Relaxed structures: Fm-3m Al(110) on F-43m GaAs(111)A

10 cells of Al(110) on 8 of GaAs(111)A, with [001] along [10-1]; the film is strained by +0.4% and −1.6% in the plane and +0.7% along its normal. The learned potential PET-MAD placed the film on the substrate, for up to three pairs of terminations. DFT then relaxed up to 6 Å on each side of the interface, with the rest of the substrate held and the rest of the film rigid, and the same atoms of each slab alone.

The interface (Al90As56Ga56), relaxed in r2SCAN+rVV10:
202
Lattice="7.9899 0 0 0 13.8389 0 0 0 48" pbc="T T F"
As 4.051 2.331 6.67
As 7.944 2.33 6.672
As 5.997 5.704 6.667
As 3.949 9.249 6.672
As 0.056 9.25 6.67
As 2.002 12.624 6.667
Ga 5.997 3.459 7.747
Ga 2.002 10.379 7.747
Ga 0.418 0.232 7.769
Ga 3.59 0.231 7.766
Ga 2.004 2.982 7.766
Ga 4.413 7.151 7.769
Ga 7.585 7.151 7.766
Ga 5.999 9.901 7.766
As 2 3.481 10.175
As 5.994 3.458 10.201
As 0.018 6.909 10.179
As 3.98 6.908 10.178
As 1.999 10.378 10.201
As 5.995 10.4 10.175
As 4.013 13.829 10.179
As 7.974 13.827 10.178
Ga 1.998 1.155 11.003
Ga 5.993 1.17 10.999
Ga 4.011 4.605 11
Ga 7.975 4.605 10.999
Ga 1.998 8.089 10.999
Ga 5.993 8.075 11.003
Ga 0.016 11.524 11
Ga 3.98 11.525 10.999
As 1.998 1.153 13.457
As 5.992 1.153 13.457
As 0 4.613 13.457
As 3.995 4.613 13.457
As 1.998 8.073 13.457
As 5.992 8.073 13.457
As 0 11.532 13.457
As 3.995 11.532 13.457
Ga 0 2.307 14.272
Ga 3.995 2.307 14.272
Ga 1.998 5.766 14.272
Ga 5.992 5.766 14.272
Ga 0 9.226 14.272
Ga 3.995 9.226 14.272
Ga 1.998 12.686 14.272
Ga 5.992 12.686 14.272
As 0 2.307 16.719
As 3.995 2.307 16.719
As 1.998 5.766 16.719
As 5.992 5.766 16.719
As 0 9.226 16.719
As 3.995 9.226 16.719
As 1.998 12.686 16.719
As 5.992 12.686 16.719
Ga 0 0 17.534
Ga 3.995 0 17.534
Ga 1.998 3.46 17.534
Ga 5.992 3.46 17.534
Ga 0 6.919 17.534
Ga 3.995 6.919 17.534
Ga 1.998 10.379 17.534
Ga 5.992 10.379 17.534
As 0 0 19.981
As 3.995 0 19.981
As 1.998 3.46 19.981
As 5.992 3.46 19.981
As 0 6.919 19.981
As 3.995 6.919 19.981
As 1.998 10.379 19.981
As 5.992 10.379 19.981
Ga 1.998 1.153 20.796
Ga 5.992 1.153 20.796
Ga 0 4.613 20.796
Ga 3.995 4.613 20.796
Ga 1.998 8.073 20.796
Ga 5.992 8.073 20.796
Ga 0 11.532 20.796
Ga 3.995 11.532 20.796
As 1.998 1.153 23.242
As 5.992 1.153 23.242
As 0 4.613 23.242
As 3.995 4.613 23.242
As 1.998 8.073 23.242
As 5.992 8.073 23.242
As 0 11.532 23.242
As 3.995 11.532 23.242
Ga 1.99 5.751 24.017
Ga 7.987 9.236 24.031
Ga 5.989 12.674 23.977
Ga 0.004 2.324 24.082
Ga 3.995 2.311 24.12
Ga 6 5.763 24.066
Ga 3.998 9.237 24.058
Ga 2.001 12.683 24.054
As 1.94 5.692 26.441
As 5.949 12.631 26.377
As 6.036 5.737 26.541
As 4.001 9.272 26.503
As 7.984 9.277 26.456
As 2.01 12.642 26.509
As 4.019 2.316 26.628
As 0.013 2.382 26.562
Ga 7.953 0.007 27.044
Ga 3.962 6.902 27.046
Ga 0.01 6.995 27.328
Ga 6.015 10.378 27.435
Ga 3.989 13.809 27.375
Ga 1.979 10.338 27.456
Ga 2.021 3.441 27.576
Ga 6.007 3.46 27.592
As 7.423 13.679 29.448
As 3.449 6.993 29.455
Al 1.04 7.619 29.544
Al 5.035 13 29.538
Al 6.024 10.258 30.031
Al 2.014 10.361 30.044
Al 6.13 1.956 30.139
Al 2.215 2.07 30.1
Al 6.215 4.664 30.082
Al 2.139 4.789 30.074
Al 6.231 7.449 30.121
Al 2.236 13.156 30.112
Al 4.098 8.859 31.428
Al 0.173 3.356 31.496
Al 4.157 3.388 31.486
Al 0.11 11.733 31.462
Al 4.184 0.641 31.625
Al 0.191 6.097 31.596
Al 0.134 8.967 31.568
Al 4.127 11.625 31.558
Al 0.233 0.648 31.673
Al 4.235 6.086 31.655
Al 6.152 7.529 32.949
Al 2.144 10.28 32.921
Al 6.133 10.303 32.922
Al 2.208 2.002 33.01
Al 6.189 1.974 32.975
Al 6.206 4.737 33.005
Al 2.194 4.771 32.952
Al 2.19 7.526 32.972
Al 2.16 13.054 32.959
Al 6.182 13.054 32.981
Al 4.198 0.588 34.415
Al 0.202 3.362 34.402
Al 4.191 3.386 34.399
Al 0.206 6.15 34.404
Al 0.186 8.897 34.402
Al 4.17 8.928 34.389
Al 0.176 11.646 34.396
Al 4.181 11.678 34.404
Al 0.187 0.592 34.465
Al 4.181 6.146 34.455
Al 2.187 1.986 35.86
Al 6.182 1.986 35.86
Al 2.187 4.754 35.86
Al 6.182 4.754 35.86
Al 2.187 7.521 35.86
Al 6.182 7.521 35.86
Al 2.187 10.289 35.86
Al 6.182 10.289 35.86
Al 2.187 13.057 35.86
Al 6.182 13.057 35.86
Al 0.189 0.599 37.306
Al 4.184 0.599 37.306
Al 0.189 3.367 37.306
Al 4.184 3.367 37.306
Al 0.189 6.135 37.306
Al 4.184 6.135 37.306
Al 0.189 8.902 37.306
Al 4.184 8.902 37.306
Al 0.189 11.67 37.306
Al 4.184 11.67 37.306
Al 2.187 1.98 38.683
Al 6.182 1.98 38.683
Al 2.187 4.748 38.683
Al 6.182 4.748 38.683
Al 2.187 7.516 38.683
Al 6.182 7.516 38.683
Al 2.187 10.284 38.683
Al 6.182 10.284 38.683
Al 2.187 13.052 38.683
Al 6.182 13.052 38.683
Al 0.191 0.59 40.16
Al 4.186 0.59 40.16
Al 0.191 3.358 40.16
Al 4.186 3.358 40.16
Al 0.191 6.126 40.16
Al 4.186 6.126 40.16
Al 0.191 8.894 40.16
Al 4.186 8.894 40.16
Al 0.191 11.661 40.16
Al 4.186 11.661 40.16
Al 2.189 1.972 41.49
Al 6.184 1.972 41.49
Al 2.189 4.739 41.49
Al 6.184 4.739 41.49
Al 2.189 7.507 41.49
Al 6.184 7.507 41.49
Al 2.189 10.275 41.49
Al 6.184 10.275 41.49
Al 2.189 13.043 41.49
Al 6.184 13.043 41.49

The strained slab of Fm-3m Al(110) alone (Al90), relaxed in r2SCAN+rVV10:
90
Lattice="7.9899 0 0 0 13.8389 0 0 0 25.6" pbc="T T F"
Al 2.184 2 7.114
Al 6.179 2 7.114
Al 2.184 4.768 7.114
Al 6.179 4.768 7.114
Al 2.184 7.536 7.114
Al 6.179 7.536 7.114
Al 2.184 10.303 7.114
Al 6.179 10.303 7.114
Al 2.184 13.071 7.114
Al 6.179 13.071 7.114
Al 0.186 0.617 8.426
Al 4.181 0.616 8.426
Al 0.186 3.384 8.426
Al 4.181 3.384 8.426
Al 0.186 6.152 8.426
Al 4.181 6.152 8.426
Al 0.186 8.92 8.426
Al 4.181 8.92 8.426
Al 0.186 11.688 8.426
Al 4.181 11.688 8.426
Al 2.184 2.001 9.911
Al 6.179 2.001 9.911
Al 2.184 4.769 9.911
Al 6.179 4.769 9.911
Al 2.184 7.537 9.911
Al 6.179 7.537 9.911
Al 2.184 10.304 9.911
Al 6.179 10.304 9.911
Al 2.184 13.072 9.911
Al 6.179 13.072 9.911
Al 0.186 0.618 11.32
Al 4.181 0.618 11.32
Al 0.186 3.386 11.32
Al 4.181 3.386 11.32
Al 0.186 6.153 11.32
Al 4.181 6.153 11.32
Al 0.186 8.921 11.32
Al 4.181 8.921 11.32
Al 0.186 11.689 11.32
Al 4.181 11.689 11.32
Al 2.184 2.003 12.791
Al 6.179 2.003 12.791
Al 2.184 4.771 12.791
Al 6.179 4.771 12.791
Al 2.184 7.538 12.791
Al 6.179 7.538 12.791
Al 2.184 10.306 12.791
Al 6.179 10.306 12.791
Al 2.184 13.074 12.791
Al 6.179 13.074 12.791
Al 0.185 0.616 14.237
Al 4.18 0.616 14.237
Al 0.185 3.384 14.237
Al 4.18 3.384 14.237
Al 0.185 6.152 14.237
Al 4.18 6.152 14.237
Al 0.185 8.919 14.237
Al 4.18 8.919 14.237
Al 0.185 11.687 14.237
Al 4.18 11.687 14.237
Al 2.184 1.998 15.614
Al 6.179 1.998 15.614
Al 2.184 4.765 15.614
Al 6.179 4.765 15.614
Al 2.184 7.533 15.614
Al 6.179 7.533 15.614
Al 2.184 10.301 15.614
Al 6.179 10.301 15.614
Al 2.184 13.069 15.614
Al 6.179 13.069 15.614
Al 0.187 0.607 17.091
Al 4.182 0.607 17.091
Al 0.187 3.375 17.091
Al 4.182 3.375 17.091
Al 0.187 6.143 17.091
Al 4.182 6.143 17.091
Al 0.187 8.911 17.091
Al 4.182 8.911 17.091
Al 0.187 11.678 17.091
Al 4.182 11.678 17.091
Al 2.186 1.989 18.421
Al 6.181 1.989 18.421
Al 2.186 4.757 18.421
Al 6.181 4.757 18.421
Al 2.186 7.524 18.421
Al 6.181 7.524 18.421
Al 2.186 10.292 18.421
Al 6.181 10.292 18.421
Al 2.186 13.06 18.421
Al 6.181 13.06 18.421

The interface (Al90As56Ga56), relaxed in r2SCAN+rVV10:
202
Lattice="7.9899 0 0 0 13.8389 0 0 0 50.4" pbc="T T F"
Ga 0 0.002 7.693
Ga 3.995 6.921 7.693
As 4 2.304 8.559
As 0.005 9.223 8.559
As 0.001 2.205 8.983
As 2.091 5.816 8.98
As 5.91 5.815 8.974
As 3.996 9.124 8.983
As 1.915 12.734 8.974
As 6.086 12.735 8.98
Ga 3.998 0.146 9.641
Ga 2.131 3.382 9.636
Ga 5.864 3.388 9.641
Ga 0.003 7.066 9.641
Ga 1.869 10.307 9.641
Ga 6.126 10.302 9.636
Ga 0.01 0 10.202
Ga 4.005 6.919 10.202
As 1.994 3.462 12.164
As 5.997 3.462 12.169
As 0.002 6.913 12.168
As 2.002 10.381 12.169
As 5.989 10.381 12.164
As 3.997 13.833 12.168
As 0.001 0.001 12.504
As 3.996 6.92 12.504
Ga 1.998 1.153 13.057
Ga 5.992 1.153 13.057
Ga 0 4.613 13.057
Ga 3.995 4.613 13.057
Ga 1.998 8.073 13.057
Ga 5.992 8.073 13.057
Ga 0 11.532 13.057
Ga 3.995 11.532 13.057
As 1.998 1.153 15.504
As 5.992 1.153 15.504
As 0 4.613 15.504
As 3.995 4.613 15.504
As 1.998 8.073 15.504
As 5.992 8.073 15.504
As 0 11.532 15.504
As 3.995 11.532 15.504
Ga 0 2.307 16.319
Ga 3.995 2.307 16.319
Ga 1.998 5.766 16.319
Ga 5.992 5.766 16.319
Ga 0 9.226 16.319
Ga 3.995 9.226 16.319
Ga 1.998 12.686 16.319
Ga 5.992 12.686 16.319
As 0 2.307 18.766
As 3.995 2.307 18.766
As 1.998 5.766 18.766
As 5.992 5.766 18.766
As 0 9.226 18.766
As 3.995 9.226 18.766
As 1.998 12.686 18.766
As 5.992 12.686 18.766
Ga 0 0 19.581
Ga 3.995 0 19.581
Ga 1.998 3.46 19.581
Ga 5.992 3.46 19.581
Ga 0 6.919 19.581
Ga 3.995 6.919 19.581
Ga 1.998 10.379 19.581
Ga 5.992 10.379 19.581
As 0 0 22.027
As 3.995 0 22.027
As 1.998 3.46 22.027
As 5.992 3.46 22.027
As 0 6.919 22.027
As 3.995 6.919 22.027
As 1.998 10.379 22.027
As 5.992 10.379 22.027
Ga 1.998 1.153 22.843
Ga 5.992 1.153 22.843
Ga 0 4.613 22.843
Ga 3.995 4.613 22.843
Ga 1.998 8.073 22.843
Ga 5.992 8.073 22.843
Ga 0 11.532 22.843
Ga 3.995 11.532 22.843
As 1.995 1.155 25.277
As 5.985 1.151 25.28
As 4.031 4.616 25.293
As 7.984 4.62 25.298
As 1.994 8.077 25.263
As 5.981 8.079 25.279
As 3.978 11.535 25.325
As 0.01 11.553 25.305
Ga 2.019 5.766 26.04
Ga 3.988 2.303 26.083
Ga 7.985 2.301 26.068
Ga 3.981 9.209 26.115
Ga 7.984 9.227 26.056
Ga 5.987 12.694 26.112
Ga 6.008 5.798 26.155
Ga 1.995 12.72 26.17
As 0.002 2.255 28.513
As 3.982 2.269 28.534
As 2.063 5.808 28.473
As 0.005 9.21 28.479
As 3.967 9.145 28.559
As 1.957 12.755 28.64
As 6.001 12.752 28.616
As 6.01 5.831 28.655
Ga 5.98 10.365 29.233
Ga 6.004 3.423 29.29
Ga 1.984 3.499 29.268
Ga 1.991 10.413 29.267
Ga 0.091 6.947 29.495
Ga 3.913 0.034 29.676
Al 0.017 0.059 29.722
Al 3.974 6.884 29.699
Al 5.825 12.91 31.423
Al 1.795 1.887 31.482
Al 1.713 7.407 31.526
Al 5.834 1.918 31.562
Al 1.784 4.617 31.639
Al 5.824 4.67 31.581
Al 5.809 10.13 31.714
Al 1.777 10.161 31.726
Al 3.871 6.114 32.55
Al 3.74 0.431 32.565
Al 7.884 0.409 32.587
Al 7.718 6.043 32.791
Al 3.82 3.257 32.911
Al 7.764 8.738 32.947
Al 3.802 8.753 32.881
Al 3.814 11.591 32.882
Al 7.799 11.594 32.903
Al 7.81 3.222 32.95
Al 5.759 7.365 34.246
Al 1.817 12.968 34.208
Al 1.819 1.804 34.296
Al 5.799 1.829 34.321
Al 5.777 4.653 34.347
Al 1.825 7.34 34.301
Al 5.799 13.001 34.283
Al 1.822 4.634 34.36
Al 1.81 10.167 34.378
Al 5.794 10.189 34.376
Al 3.785 0.475 35.733
Al 7.814 0.48 35.729
Al 3.803 3.231 35.725
Al 7.795 3.235 35.729
Al 3.794 11.57 35.741
Al 7.808 11.565 35.745
Al 3.812 6.001 35.762
Al 7.773 6.011 35.751
Al 3.808 8.778 35.756
Al 7.787 8.768 35.762
Al 1.801 1.859 37.218
Al 5.796 1.859 37.218
Al 1.801 4.627 37.218
Al 5.796 4.627 37.218
Al 1.801 7.395 37.218
Al 5.796 7.395 37.218
Al 1.801 10.162 37.218
Al 5.796 10.162 37.218
Al 1.801 12.93 37.218
Al 5.796 12.93 37.218
Al 3.797 0.472 38.664
Al 7.792 0.472 38.664
Al 3.797 3.24 38.664
Al 7.792 3.24 38.664
Al 3.797 6.008 38.664
Al 7.792 6.008 38.664
Al 3.797 8.776 38.664
Al 7.792 8.776 38.664
Al 3.797 11.543 38.664
Al 7.792 11.543 38.664
Al 1.801 1.854 40.041
Al 5.796 1.854 40.041
Al 1.801 4.622 40.041
Al 5.796 4.622 40.041
Al 1.801 7.389 40.041
Al 5.796 7.389 40.041
Al 1.801 10.157 40.041
Al 5.796 10.157 40.041
Al 1.801 12.925 40.041
Al 5.796 12.925 40.041
Al 3.799 0.464 41.518
Al 7.794 0.464 41.518
Al 3.799 3.231 41.518
Al 7.794 3.231 41.518
Al 3.799 5.999 41.518
Al 7.794 5.999 41.518
Al 3.799 8.767 41.518
Al 7.794 8.767 41.518
Al 3.799 11.535 41.518
Al 7.794 11.535 41.518
Al 1.803 1.845 42.848
Al 5.798 1.845 42.848
Al 1.803 4.613 42.848
Al 5.798 4.613 42.848
Al 1.803 7.381 42.848
Al 5.798 7.381 42.848
Al 1.803 10.148 42.848
Al 5.798 10.148 42.848
Al 1.803 12.916 42.848
Al 5.798 12.916 42.848
